Relaxed point defects in TiRh3Zn2 (Cmmm)

Each is one defect in a periodic cell, named by the atoms that it adds and removes. Nearby atoms may have rearranged, and its site needn't be the most stable one. Unless it was free, the lattice is the bulk crystal's, which may come from another functional.

One Ti vacancy (Rh36Ti11Zn24), relaxed in r2SCAN:
71
Lattice="-6.4039 -6.401 5.9938 -6.4039 6.401 5.9938 -6.4039 6.401 -5.9938" pbc="T T T"
Zn -6.404 4.3 -3.016
Zn -8.526 6.404 -3.009
Rh -10.7 2.151 -1.465
Rh -6.404 2.166 -1.5
Rh -8.54 4.249 -1.485
Rh -4.268 4.249 -1.485
Rh -10.663 6.396 -1.523
Rh -10.663 10.641 -1.487
Zn -10.688 0.012 0
Zn -6.404 0.018 0
Zn -2.12 0.012 0
Ti -8.57 2.064 0
Ti -4.238 2.064 0
Ti -10.751 4.27 0
Ti -6.404 4.328 0
Zn -8.546 6.393 0
Ti -10.688 8.454 0
Rh -12.808 0.048 1.492
Rh -8.537 -0.012 1.524
Rh -4.271 -0.012 1.524
Rh -10.7 2.151 1.465
Rh -6.404 2.166 1.5
Rh -12.808 4.23 1.488
Rh -8.54 4.249 1.485
Rh -4.268 4.249 1.485
Rh -10.663 6.396 1.523
Rh -12.808 8.572 1.499
Rh -10.663 10.641 1.487
Zn -8.536 -2.16 3.007
Zn -4.272 -2.16 3.007
Zn -10.686 0.003 2.984
Zn -6.404 -0.012 3.02
Zn -8.568 2.143 2.979
Zn -4.24 2.143 2.979
Zn -12.808 2.151 2.979
Zn -14.94 4.241 2.987
Zn -10.676 4.241 2.987
Zn -6.404 4.3 3.016
Zn -12.808 6.389 2.974
Zn -8.526 6.404 3.009
Zn -14.972 8.544 3.015
Zn -10.644 8.544 3.015
Rh -8.511 -4.25 4.529
Rh -6.404 -2.171 4.506
Rh -12.808 0.013 4.48
Rh -8.549 -0.005 4.471
Rh -14.934 2.152 4.511
Rh -10.681 2.152 4.511
Rh -6.404 2.171 4.495
Rh -12.808 4.248 4.509
Rh -8.549 4.24 4.506
Rh -14.941 6.389 4.47
Rh -10.675 6.389 4.47
Ti -8.461 -2.131 5.994
Zn -10.665 -0.008 5.994
Zn -6.404 0.001 5.994
Ti -12.808 2.067 5.994
Ti -8.523 2.053 5.994
Ti -14.945 4.344 5.994
Ti -10.671 4.344 5.994
Ti -6.404 4.401 5.994
Rh -8.511 -4.25 7.459
Rh -12.808 0.013 7.508
Rh -8.549 -0.005 7.516
Rh -14.934 2.152 7.476
Rh -10.681 2.152 7.476
Rh -12.808 4.248 7.478
Rh -8.549 4.24 7.481
Zn -10.686 0.003 9.003
Zn -12.808 2.151 9.009
Rh -12.808 0.048 10.496

One Rh vacancy (Rh35Ti12Zn24), relaxed in r2SCAN:
71
Lattice="-6.4039 -6.401 5.9938 -6.4039 6.401 5.9938 -6.4039 6.401 -5.9938" pbc="T T T"
Zn -8.465 6.401 -3.066
Zn -6.404 4.327 -3.04
Rh -10.677 2.141 -1.471
Rh -6.404 2.17 -1.495
Rh -8.528 4.261 -1.515
Rh -4.28 4.261 -1.515
Rh -10.669 6.401 -1.535
Rh -6.404 6.401 -1.523
Rh -10.677 10.661 -1.471
Zn -10.705 0 0.045
Zn -6.404 0 0.002
Zn -2.103 0 0.045
Ti -12.808 2.035 0.035
Ti -8.533 2.06 -0.004
Ti -4.275 2.06 -0.004
Ti -10.665 4.346 -0.003
Ti -6.404 4.344 -0.004
Zn -12.808 6.401 0.004
Zn -8.545 6.401 -0.011
Ti -10.665 8.456 -0.003
Ti -12.808 10.767 0.035
Rh -8.558 0 1.528
Rh -4.25 0 1.528
Rh -10.675 2.174 1.487
Rh -6.404 2.156 1.491
Rh -12.808 4.227 1.501
Rh -8.525 4.259 1.481
Rh -4.283 4.259 1.481
Rh -10.67 6.401 1.523
Rh -6.404 6.401 1.521
Rh -12.808 8.575 1.501
Rh -10.675 10.628 1.487
Zn -10.746 0 2.928
Zn -8.531 -2.158 3.001
Zn -4.277 -2.158 3.001
Zn -6.404 0 2.999
Zn -12.808 2.074 2.954
Zn -8.531 2.158 3.001
Zn -4.277 2.158 3.001
Zn -14.95 4.26 3.002
Zn -10.665 4.26 3.002
Zn -6.404 4.255 3.004
Zn -12.808 6.401 2.998
Zn -8.537 6.401 3.002
Zn -14.95 8.542 3.002
Zn -10.665 8.542 3.002
Rh -8.535 -4.26 4.523
Rh -6.404 -2.18 4.532
Rh -8.542 0 4.459
Rh -14.932 2.14 4.478
Rh -10.684 2.14 4.478
Rh -6.404 2.18 4.532
Rh -12.808 4.231 4.499
Rh -8.535 4.26 4.523
Rh -14.946 6.401 4.475
Rh -10.67 6.401 4.475
Rh -6.404 6.401 4.494
Ti -8.547 -2.055 5.991
Zn -10.666 0 5.983
Ti -12.808 2.057 5.989
Ti -8.547 2.055 5.991
Ti -14.937 4.341 5.99
Ti -10.678 4.341 5.99
Rh -8.537 -4.227 7.481
Rh -8.542 0 7.517
Rh -14.929 2.142 7.475
Rh -10.687 2.142 7.475
Rh -12.808 4.245 7.485
Rh -8.537 4.227 7.481
Zn -10.675 0 8.995
Zn -12.808 2.146 8.998
